Relaxed structures from a DFT study of PF3 adsorbed on Ir(111) precovered with 5.0 P per nm²

They can include metastable forms and reference structures, such as a clean host or a free molecule. Learned potentials proposed many of the starting structures, and made any amorphous part.

A slab (F3Ir150P9), relaxed in rev-vdW-DF2 with the first 100 atoms held:
162
Lattice="13.643 0 0 -6.8215 11.8152 0 0 0 27.5" pbc="T T F"
Ir 1.364 0.788 6
Ir 4.093 0.788 6
Ir 6.821 0.788 6
Ir 9.55 0.788 6
Ir 12.279 0.788 6
Ir 0 3.151 6
Ir 2.729 3.151 6
Ir 5.457 3.151 6
Ir 8.186 3.151 6
Ir 10.914 3.151 6
Ir -1.364 5.514 6
Ir 1.364 5.514 6
Ir 4.093 5.514 6
Ir 6.822 5.514 6
Ir 9.55 5.514 6
Ir -2.729 7.877 6
Ir 0 7.877 6
Ir 2.729 7.877 6
Ir 5.457 7.877 6
Ir 8.186 7.877 6
Ir -4.093 10.24 6
Ir -1.364 10.24 6
Ir 1.364 10.24 6
Ir 4.093 10.24 6
Ir 6.822 10.24 6
Ir 0 0 8.228
Ir 2.729 0 8.228
Ir 5.457 0 8.228
Ir 8.186 0 8.228
Ir 10.914 0 8.228
Ir -1.364 2.363 8.228
Ir 1.364 2.363 8.228
Ir 4.093 2.363 8.228
Ir 6.822 2.363 8.228
Ir 9.55 2.363 8.228
Ir -2.729 4.726 8.228
Ir 0 4.726 8.228
Ir 2.729 4.726 8.228
Ir 5.457 4.726 8.228
Ir 8.186 4.726 8.228
Ir -4.093 7.089 8.228
Ir -1.364 7.089 8.228
Ir 1.364 7.089 8.228
Ir 4.093 7.089 8.228
Ir 6.821 7.089 8.228
Ir -5.457 9.452 8.228
Ir -2.729 9.452 8.228
Ir 0 9.452 8.228
Ir 2.729 9.452 8.228
Ir 5.457 9.452 8.228
Ir 0 1.575 10.456
Ir 2.729 1.575 10.456
Ir 5.457 1.575 10.456
Ir 8.186 1.575 10.456
Ir 10.914 1.575 10.456
Ir -1.364 3.938 10.456
Ir 1.364 3.938 10.456
Ir 4.093 3.938 10.456
Ir 6.822 3.938 10.456
Ir 9.55 3.938 10.456
Ir -2.729 6.301 10.456
Ir 0 6.301 10.456
Ir 2.729 6.301 10.456
Ir 5.457 6.301 10.456
Ir 8.186 6.301 10.456
Ir -4.093 8.665 10.456
Ir -1.364 8.665 10.456
Ir 1.364 8.665 10.456
Ir 4.093 8.665 10.456
Ir 6.821 8.665 10.456
Ir -5.457 11.027 10.456
Ir -2.729 11.027 10.456
Ir 0 11.027 10.456
Ir 2.729 11.027 10.456
Ir 5.457 11.027 10.456
Ir 1.364 0.788 12.684
Ir 4.093 0.788 12.684
Ir 6.821 0.788 12.684
Ir 9.55 0.788 12.684
Ir 12.279 0.788 12.684
Ir 0 3.151 12.684
Ir 2.729 3.151 12.684
Ir 5.457 3.151 12.684
Ir 8.186 3.151 12.684
Ir 10.914 3.151 12.684
Ir -1.364 5.514 12.684
Ir 1.364 5.514 12.684
Ir 4.093 5.514 12.684
Ir 6.822 5.514 12.684
Ir 9.55 5.514 12.684
Ir -2.729 7.877 12.684
Ir 0 7.877 12.684
Ir 2.729 7.877 12.684
Ir 5.457 7.877 12.684
Ir 8.186 7.877 12.684
Ir -4.093 10.24 12.684
Ir -1.364 10.24 12.684
Ir 1.364 10.24 12.684
Ir 4.093 10.24 12.684
Ir 6.822 10.24 12.684
Ir 2.739 0.006 14.896
Ir 10.896 0.009 14.874
Ir -1.365 2.368 14.914
Ir 1.353 2.369 14.892
Ir 4.1 2.36 14.923
Ir 6.827 2.375 14.882
Ir 9.55 2.371 14.894
Ir -2.736 4.737 14.905
Ir -0.003 4.721 14.906
Ir 2.747 4.722 14.86
Ir 5.458 4.727 14.898
Ir 8.186 4.717 14.89
Ir -4.082 7.087 14.932
Ir -1.367 7.09 14.906
Ir 1.369 7.094 14.913
Ir 4.094 7.087 14.906
Ir 6.831 7.084 14.911
Ir -2.713 9.443 14.866
Ir 2.725 9.445 14.918
Ir -5.458 9.454 14.937
Ir -0.007 9.456 14.895
Ir 5.473 9.461 14.887
Ir -1.372 11.813 14.913
Ir 1.379 11.811 14.886
Ir 6.824 11.795 14.887
Ir 8.11 1.539 17.141
Ir -0.005 1.584 17.141
Ir -1.353 3.937 17.142
Ir 1.388 3.944 17.143
Ir 4.029 3.939 17.142
Ir 6.841 3.917 17.13
Ir 9.538 3.985 17.13
Ir -0.006 6.301 17.058
Ir 2.684 6.284 17.139
Ir 8.189 6.295 17.125
Ir -1.41 8.667 17.124
Ir 4.078 8.666 17.137
Ir -2.788 11.013 17.137
Ir 2.742 11.049 17.053
Ir 5.408 11.035 17.12
Ir 0.024 11.055 17.148
Ir 10.939 1.532 17.152
Ir 2.726 1.569 17.156
Ir 5.467 1.558 17.164
Ir 5.452 6.333 17.153
Ir -4.074 8.679 17.164
Ir -5.478 11.054 17.16
Ir 1.361 8.659 17.294
Ir 6.782 8.665 17.29
Ir -2.683 6.281 17.358
P 4.08 0.768 18.848
P 9.522 2.35 18.773
P 0.026 3.146 18.842
P 5.445 4.713 18.793
P 2.851 7.787 18.881
P 8.264 7.789 18.869
P -0.159 9.541 18.856
P 6.752 10.448 18.876
P -2.355 6.247 19.498
F -0.89 6.074 20.058
F 10.591 5.147 20.376
F -2.735 7.494 20.38

A slab (F3Ir150P9), relaxed in rev-vdW-DF2 with the first 100 atoms held:
162
Lattice="13.643 0 0 -6.8215 11.8152 0 0 0 27.5" pbc="T T F"
Ir 1.364 0.788 6
Ir 4.093 0.788 6
Ir 6.821 0.788 6
Ir 9.55 0.788 6
Ir 12.279 0.788 6
Ir 0 3.151 6
Ir 2.729 3.151 6
Ir 5.457 3.151 6
Ir 8.186 3.151 6
Ir 10.914 3.151 6
Ir -1.364 5.514 6
Ir 1.364 5.514 6
Ir 4.093 5.514 6
Ir 6.822 5.514 6
Ir 9.55 5.514 6
Ir -2.729 7.877 6
Ir 0 7.877 6
Ir 2.729 7.877 6
Ir 5.457 7.877 6
Ir 8.186 7.877 6
Ir -4.093 10.24 6
Ir -1.364 10.24 6
Ir 1.364 10.24 6
Ir 4.093 10.24 6
Ir 6.822 10.24 6
Ir 0 0 8.228
Ir 2.729 0 8.228
Ir 5.457 0 8.228
Ir 8.186 0 8.228
Ir 10.914 0 8.228
Ir -1.364 2.363 8.228
Ir 1.364 2.363 8.228
Ir 4.093 2.363 8.228
Ir 6.822 2.363 8.228
Ir 9.55 2.363 8.228
Ir -2.729 4.726 8.228
Ir 0 4.726 8.228
Ir 2.729 4.726 8.228
Ir 5.457 4.726 8.228
Ir 8.186 4.726 8.228
Ir -4.093 7.089 8.228
Ir -1.364 7.089 8.228
Ir 1.364 7.089 8.228
Ir 4.093 7.089 8.228
Ir 6.821 7.089 8.228
Ir -5.457 9.452 8.228
Ir -2.729 9.452 8.228
Ir 0 9.452 8.228
Ir 2.729 9.452 8.228
Ir 5.457 9.452 8.228
Ir 0 1.575 10.456
Ir 2.729 1.575 10.456
Ir 5.457 1.575 10.456
Ir 8.186 1.575 10.456
Ir 10.914 1.575 10.456
Ir -1.364 3.938 10.456
Ir 1.364 3.938 10.456
Ir 4.093 3.938 10.456
Ir 6.822 3.938 10.456
Ir 9.55 3.938 10.456
Ir -2.729 6.301 10.456
Ir 0 6.301 10.456
Ir 2.729 6.301 10.456
Ir 5.457 6.301 10.456
Ir 8.186 6.301 10.456
Ir -4.093 8.665 10.456
Ir -1.364 8.665 10.456
Ir 1.364 8.665 10.456
Ir 4.093 8.665 10.456
Ir 6.821 8.665 10.456
Ir -5.457 11.027 10.456
Ir -2.729 11.027 10.456
Ir 0 11.027 10.456
Ir 2.729 11.027 10.456
Ir 5.457 11.027 10.456
Ir 1.364 0.788 12.684
Ir 4.093 0.788 12.684
Ir 6.821 0.788 12.684
Ir 9.55 0.788 12.684
Ir 12.279 0.788 12.684
Ir 0 3.151 12.684
Ir 2.729 3.151 12.684
Ir 5.457 3.151 12.684
Ir 8.186 3.151 12.684
Ir 10.914 3.151 12.684
Ir -1.364 5.514 12.684
Ir 1.364 5.514 12.684
Ir 4.093 5.514 12.684
Ir 6.822 5.514 12.684
Ir 9.55 5.514 12.684
Ir -2.729 7.877 12.684
Ir 0 7.877 12.684
Ir 2.729 7.877 12.684
Ir 5.457 7.877 12.684
Ir 8.186 7.877 12.684
Ir -4.093 10.24 12.684
Ir -1.364 10.24 12.684
Ir 1.364 10.24 12.684
Ir 4.093 10.24 12.684
Ir 6.822 10.24 12.684
Ir 2.739 0.007 14.887
Ir 5.455 0.013 14.931
Ir 10.893 0.001 14.867
Ir -1.363 2.372 14.911
Ir 1.359 2.359 14.914
Ir 4.115 2.354 14.927
Ir 6.807 2.361 14.925
Ir 9.548 2.366 14.893
Ir 0.005 4.72 14.906
Ir 2.749 4.719 14.864
Ir 5.455 4.719 14.892
Ir 8.187 4.728 14.915
Ir 10.9 4.724 14.885
Ir -4.093 7.093 14.883
Ir -1.36 7.096 14.895
Ir 1.368 7.092 14.914
Ir 4.087 7.085 14.905
Ir 6.831 7.078 14.873
Ir 2.725 9.448 14.913
Ir -2.729 9.452 14.901
Ir -0.007 9.46 14.887
Ir 5.473 9.459 14.886
Ir 8.181 9.456 14.927
Ir 1.371 11.811 14.891
Ir 6.827 11.802 14.899
Ir 8.157 1.544 17.145
Ir 10.952 1.524 17.147
Ir -0.026 1.6 17.149
Ir 2.735 1.611 17.143
Ir 4.028 3.934 17.136
Ir 6.85 3.939 17.136
Ir 9.56 3.968 17.133
Ir -0.028 6.303 17.073
Ir 2.689 6.286 17.141
Ir 8.159 6.301 17.128
Ir 5.481 6.37 17.117
Ir -4.075 8.676 17.142
Ir -1.387 8.652 17.126
Ir 4.077 8.67 17.146
Ir 6.795 8.653 17.141
Ir -2.733 11.01 17.125
Ir 2.755 11.044 17.052
Ir 0.018 11.058 17.141
Ir 5.424 11.05 17.14
Ir -1.362 3.966 17.16
Ir 1.389 3.953 17.151
Ir -2.666 6.265 17.152
Ir -5.494 11.011 17.235
Ir 1.375 8.659 17.278
Ir 5.491 1.571 17.419
P 2.78 0.046 18.833
P 9.577 2.355 18.787
P 0.01 3.179 18.849
P 5.442 4.806 18.769
P -4.079 7.064 18.799
P -0.142 9.514 18.849
P 2.847 7.789 18.881
P 6.663 10.171 18.868
P 5.609 1.564 19.579
F 6.822 2.24 20.317
F 5.641 0.205 20.372
F 4.463 2.253 20.413

A slab (F3Ir150P9), relaxed in rev-vdW-DF2 with the first 100 atoms held:
162
Lattice="13.643 0 0 -6.8215 11.8152 0 0 0 27.5" pbc="T T F"
Ir 1.364 0.788 6
Ir 4.093 0.788 6
Ir 6.821 0.788 6
Ir 9.55 0.788 6
Ir 12.279 0.788 6
Ir 0 3.151 6
Ir 2.729 3.151 6
Ir 5.457 3.151 6
Ir 8.186 3.151 6
Ir 10.914 3.151 6
Ir -1.364 5.514 6
Ir 1.364 5.514 6
Ir 4.093 5.514 6
Ir 6.822 5.514 6
Ir 9.55 5.514 6
Ir -2.729 7.877 6
Ir 0 7.877 6
Ir 2.729 7.877 6
Ir 5.457 7.877 6
Ir 8.186 7.877 6
Ir -4.093 10.24 6
Ir -1.364 10.24 6
Ir 1.364 10.24 6
Ir 4.093 10.24 6
Ir 6.822 10.24 6
Ir 0 0 8.228
Ir 2.729 0 8.228
Ir 5.457 0 8.228
Ir 8.186 0 8.228
Ir 10.914 0 8.228
Ir -1.364 2.363 8.228
Ir 1.364 2.363 8.228
Ir 4.093 2.363 8.228
Ir 6.822 2.363 8.228
Ir 9.55 2.363 8.228
Ir -2.729 4.726 8.228
Ir 0 4.726 8.228
Ir 2.729 4.726 8.228
Ir 5.457 4.726 8.228
Ir 8.186 4.726 8.228
Ir -4.093 7.089 8.228
Ir -1.364 7.089 8.228
Ir 1.364 7.089 8.228
Ir 4.093 7.089 8.228
Ir 6.821 7.089 8.228
Ir -5.457 9.452 8.228
Ir -2.729 9.452 8.228
Ir 0 9.452 8.228
Ir 2.729 9.452 8.228
Ir 5.457 9.452 8.228
Ir 0 1.575 10.456
Ir 2.729 1.575 10.456
Ir 5.457 1.575 10.456
Ir 8.186 1.575 10.456
Ir 10.914 1.575 10.456
Ir -1.364 3.938 10.456
Ir 1.364 3.938 10.456
Ir 4.093 3.938 10.456
Ir 6.822 3.938 10.456
Ir 9.55 3.938 10.456
Ir -2.729 6.301 10.456
Ir 0 6.301 10.456
Ir 2.729 6.301 10.456
Ir 5.457 6.301 10.456
Ir 8.186 6.301 10.456
Ir -4.093 8.665 10.456
Ir -1.364 8.665 10.456
Ir 1.364 8.665 10.456
Ir 4.093 8.665 10.456
Ir 6.821 8.665 10.456
Ir -5.457 11.027 10.456
Ir -2.729 11.027 10.456
Ir 0 11.027 10.456
Ir 2.729 11.027 10.456
Ir 5.457 11.027 10.456
Ir 1.364 0.788 12.684
Ir 4.093 0.788 12.684
Ir 6.821 0.788 12.684
Ir 9.55 0.788 12.684
Ir 12.279 0.788 12.684
Ir 0 3.151 12.684
Ir 2.729 3.151 12.684
Ir 5.457 3.151 12.684
Ir 8.186 3.151 12.684
Ir 10.914 3.151 12.684
Ir -1.364 5.514 12.684
Ir 1.364 5.514 12.684
Ir 4.093 5.514 12.684
Ir 6.822 5.514 12.684
Ir 9.55 5.514 12.684
Ir -2.729 7.877 12.684
Ir 0 7.877 12.684
Ir 2.729 7.877 12.684
Ir 5.457 7.877 12.684
Ir 8.186 7.877 12.684
Ir -4.093 10.24 12.684
Ir -1.364 10.24 12.684
Ir 1.364 10.24 12.684
Ir 4.093 10.24 12.684
Ir 6.822 10.24 12.684
Ir 2.736 0.012 14.887
Ir 5.455 0.001 14.925
Ir 8.203 0.006 14.88
Ir 10.898 0.003 14.875
Ir -1.365 2.369 14.916
Ir 1.351 2.374 14.893
Ir 4.096 2.361 14.917
Ir 6.826 2.374 14.886
Ir 9.551 2.369 14.89
Ir -2.729 4.725 14.884
Ir 0 4.736 14.934
Ir 2.735 4.729 14.864
Ir 5.452 4.724 14.89
Ir 8.19 4.727 14.916
Ir -4.092 7.092 14.894
Ir -1.359 7.079 14.911
Ir 1.353 7.081 14.937
Ir 4.086 7.082 14.914
Ir 6.832 7.078 14.878
Ir -2.72 9.446 14.909
Ir 2.729 9.446 14.909
Ir -5.457 9.451 14.919
Ir -0.014 9.454 14.893
Ir 5.475 9.458 14.887
Ir 6.827 11.797 14.891
Ir 8.109 1.535 17.139
Ir -0.006 1.568 17.122
Ir 2.715 1.561 17.128
Ir 1.389 3.933 17.146
Ir 4.029 3.945 17.143
Ir 6.843 3.914 17.139
Ir 9.554 3.961 17.133
Ir -2.701 6.261 17.128
Ir 2.71 6.291 17.149
Ir 8.152 6.291 17.129
Ir 5.481 6.354 17.142
Ir -1.353 8.682 17.103
Ir 4.096 8.667 17.133
Ir 6.795 8.661 17.149
Ir -5.465 11.018 17.141
Ir 2.731 11.044 17.055
Ir 5.429 11.04 17.147
Ir 10.944 1.518 17.154
Ir 5.47 1.586 17.162
Ir -1.366 3.935 17.159
Ir -4.093 8.695 17.161
Ir 1.386 8.682 17.163
Ir 0.051 11.018 17.164
Ir -2.762 11.018 17.298
Ir -0.036 6.327 17.381
P 9.528 2.335 18.779
P 0.022 3.075 18.832
P 5.45 4.74 18.788
P 9.546 7.072 18.792
P 2.791 7.898 18.842
P 6.797 10.248 18.84
P 4.057 0.971 18.881
P -1.225 10.148 18.873
P -0.144 6.34 19.548
F -1.37 5.683 20.28
F -0.154 7.698 20.343
F 0.995 5.642 20.383

A slab (Ir150P8), relaxed in rev-vdW-DF2 with the first 100 atoms held:
158
Lattice="13.643 0 0 -6.8215 11.8152 0 0 0 27.5" pbc="T T F"
Ir 1.364 0.788 6
Ir 4.093 0.788 6
Ir 6.821 0.788 6
Ir 9.55 0.788 6
Ir 12.279 0.788 6
Ir 0 3.151 6
Ir 2.729 3.151 6
Ir 5.457 3.151 6
Ir 8.186 3.151 6
Ir 10.914 3.151 6
Ir -1.364 5.514 6
Ir 1.364 5.514 6
Ir 4.093 5.514 6
Ir 6.822 5.514 6
Ir 9.55 5.514 6
Ir -2.729 7.877 6
Ir 0 7.877 6
Ir 2.729 7.877 6
Ir 5.457 7.877 6
Ir 8.186 7.877 6
Ir -4.093 10.24 6
Ir -1.364 10.24 6
Ir 1.364 10.24 6
Ir 4.093 10.24 6
Ir 6.822 10.24 6
Ir 0 0 8.228
Ir 2.729 0 8.228
Ir 5.457 0 8.228
Ir 8.186 0 8.228
Ir 10.914 0 8.228
Ir -1.364 2.363 8.228
Ir 1.364 2.363 8.228
Ir 4.093 2.363 8.228
Ir 6.822 2.363 8.228
Ir 9.55 2.363 8.228
Ir -2.729 4.726 8.228
Ir 0 4.726 8.228
Ir 2.729 4.726 8.228
Ir 5.457 4.726 8.228
Ir 8.186 4.726 8.228
Ir -4.093 7.089 8.228
Ir -1.364 7.089 8.228
Ir 1.364 7.089 8.228
Ir 4.093 7.089 8.228
Ir 6.821 7.089 8.228
Ir -5.457 9.452 8.228
Ir -2.729 9.452 8.228
Ir 0 9.452 8.228
Ir 2.729 9.452 8.228
Ir 5.457 9.452 8.228
Ir 0 1.575 10.456
Ir 2.729 1.575 10.456
Ir 5.457 1.575 10.456
Ir 8.186 1.575 10.456
Ir 10.914 1.575 10.456
Ir -1.364 3.938 10.456
Ir 1.364 3.938 10.456
Ir 4.093 3.938 10.456
Ir 6.822 3.938 10.456
Ir 9.55 3.938 10.456
Ir -2.729 6.301 10.456
Ir 0 6.301 10.456
Ir 2.729 6.301 10.456
Ir 5.457 6.301 10.456
Ir 8.186 6.301 10.456
Ir -4.093 8.665 10.456
Ir -1.364 8.665 10.456
Ir 1.364 8.665 10.456
Ir 4.093 8.665 10.456
Ir 6.821 8.665 10.456
Ir -5.457 11.027 10.456
Ir -2.729 11.027 10.456
Ir 0 11.027 10.456
Ir 2.729 11.027 10.456
Ir 5.457 11.027 10.456
Ir 1.364 0.788 12.684
Ir 4.093 0.788 12.684
Ir 6.821 0.788 12.684
Ir 9.55 0.788 12.684
Ir 12.279 0.788 12.684
Ir 0 3.151 12.684
Ir 2.729 3.151 12.684
Ir 5.457 3.151 12.684
Ir 8.186 3.151 12.684
Ir 10.914 3.151 12.684
Ir -1.364 5.514 12.684
Ir 1.364 5.514 12.684
Ir 4.093 5.514 12.684
Ir 6.822 5.514 12.684
Ir 9.55 5.514 12.684
Ir -2.729 7.877 12.684
Ir 0 7.877 12.684
Ir 2.729 7.877 12.684
Ir 5.457 7.877 12.684
Ir 8.186 7.877 12.684
Ir -4.093 10.24 12.684
Ir -1.364 10.24 12.684
Ir 1.364 10.24 12.684
Ir 4.093 10.24 12.684
Ir 6.822 10.24 12.684
Ir 2.738 0.009 14.9
Ir 5.451 -0.001 14.916
Ir 10.898 0.006 14.876
Ir -1.365 2.369 14.919
Ir 1.352 2.369 14.897
Ir 4.1 2.36 14.925
Ir 6.827 2.373 14.884
Ir 9.55 2.365 14.893
Ir 0.004 4.718 14.91
Ir 2.747 4.723 14.863
Ir 5.455 4.727 14.901
Ir 8.178 4.711 14.893
Ir 10.906 4.726 14.877
Ir -1.358 7.093 14.894
Ir 1.371 7.094 14.918
Ir 4.093 7.087 14.912
Ir 6.83 7.085 14.911
Ir 9.541 7.098 14.905
Ir 2.729 9.446 14.92
Ir -5.459 9.455 14.939
Ir -2.712 9.453 14.867
Ir -0.004 9.458 14.893
Ir 5.473 9.462 14.892
Ir 1.379 11.809 14.889
Ir 6.824 11.798 14.894
Ir 8.114 1.541 17.146
Ir 1.385 3.946 17.147
Ir 4.029 3.94 17.145
Ir 6.844 3.916 17.133
Ir 9.556 4.007 17.134
Ir -2.694 6.275 17.072
Ir -0.038 6.306 17.074
Ir 2.682 6.284 17.145
Ir 8.197 6.294 17.127
Ir -1.422 8.638 17.132
Ir 4.081 8.666 17.143
Ir -2.783 11.012 17.141
Ir 2.745 11.049 17.055
Ir 5.413 11.035 17.128
Ir 10.94 1.534 17.154
Ir -0.005 1.591 17.151
Ir 2.725 1.57 17.16
Ir 5.47 1.556 17.165
Ir -1.373 3.968 17.168
Ir 5.457 6.336 17.154
Ir -4.059 8.668 17.17
Ir -5.476 11.052 17.164
Ir 0.024 11.051 17.152
Ir 1.36 8.654 17.294
Ir 6.8 8.656 17.314
P 4.081 0.77 18.85
P 9.528 2.37 18.773
P 0.008 3.173 18.845
P 5.449 4.715 18.793
P 2.851 7.789 18.883
P 8.341 7.759 18.883
P -0.175 9.526 18.853
P 6.757 10.439 18.882
